Relaxed structures: InOBr on Bi2Se3

In the stack, the two sheets are strained by up to about 3% to share a cell.

The stack (Bi18Br18In18O18Se27), relaxed in r2SCAN+rVV10:
99
Lattice="10.9147 0 0 -2.9867 12.1926 0 0 0 30.3251" pbc="T T F"
Se 6.974 1.314 6.999
Se 3.004 2.669 6.998
Se -0.966 4.027 6.998
Se 5.982 5.379 6.998
Se 2.011 6.734 6.999
Se -1.961 8.09 6.999
Se 4.984 9.445 6.999
Se 1.016 10.798 6.996
Se -2.956 12.151 7
Bi 4.636 0.898 8.554
Bi 0.665 2.252 8.556
Bi 7.61 3.608 8.556
Bi 3.639 4.961 8.557
Bi -0.33 6.314 8.558
Bi 6.614 7.669 8.555
Bi 2.643 9.024 8.553
Bi -1.325 10.378 8.554
Bi 5.62 11.734 8.555
Se 2.311 0.456 10.506
Se 9.259 1.808 10.508
Se 5.287 3.157 10.5
Se 1.319 4.519 10.502
Se 8.268 5.87 10.501
Se 4.293 7.223 10.501
Se 0.328 8.582 10.503
Se 7.273 9.937 10.503
Se 3.298 11.29 10.505
Bi 6.935 1.364 12.448
Bi 5.945 5.419 12.445
Bi 4.947 9.492 12.431
Bi 0.97 10.849 12.446
Bi 10.911 0.008 12.458
Bi 2.964 2.716 12.459
Bi 9.916 4.069 12.464
Bi 1.97 6.779 12.451
Bi -1.991 8.134 12.451
Se 4.589 0.953 14.008
Se 0.628 2.298 14.03
Se 7.579 3.648 14.015
Se 3.612 5.016 14.009
Se -0.362 6.361 14.022
Se 6.584 7.706 13.986
Se 2.607 9.086 13.988
Se -1.368 10.424 14.017
Se 5.569 11.773 13.995
Br 2.14 0.175 17.409
Br 5.784 0.16 17.418
Br 9.423 0.181 17.429
Br 2.335 4.227 17.416
Br 5.974 4.238 17.411
Br 9.618 4.235 17.408
Br -1.081 8.297 17.413
Br 2.558 8.279 17.437
Br 6.192 8.315 17.438
In 0.316 0.171 19.377
In 3.95 0.169 19.372
In 7.589 0.169 19.379
In 0.525 4.234 19.372
In 4.163 4.234 19.372
In 7.802 4.234 19.368
In 0.74 8.295 19.379
In 4.381 8.297 19.389
In 8.022 8.299 19.379
O 0.419 2.203 20.038
O 4.057 2.202 20.032
O 7.695 2.203 20.033
O 0.635 6.264 20.037
O 4.275 6.264 20.039
O 7.913 6.266 20.033
O 0.852 10.33 20.033
O 4.491 10.331 20.04
O 8.131 10.331 20.037
O 2.131 0.171 20.703
O 5.766 0.17 20.706
O 9.406 0.17 20.71
O 2.347 4.234 20.703
O 5.986 4.234 20.7
O 9.621 4.233 20.7
O -1.075 8.298 20.706
O 2.561 8.298 20.715
O 6.204 8.297 20.715
In 2.238 2.203 21.365
In 5.876 2.202 21.365
In 9.514 2.202 21.366
In -1.183 6.263 21.367
In 2.455 6.264 21.369
In 6.095 6.264 21.368
In -0.965 10.331 21.367
In 2.672 10.332 21.368
In 6.311 10.331 21.369
Br 0.419 2.203 23.321
Br 4.057 2.203 23.319
Br 7.695 2.203 23.32
Br 0.635 6.265 23.322
Br 4.274 6.265 23.323
Br 7.913 6.265 23.321
Br 0.853 10.331 23.32
Br 4.492 10.331 23.323
Br 8.131 10.331 23.322
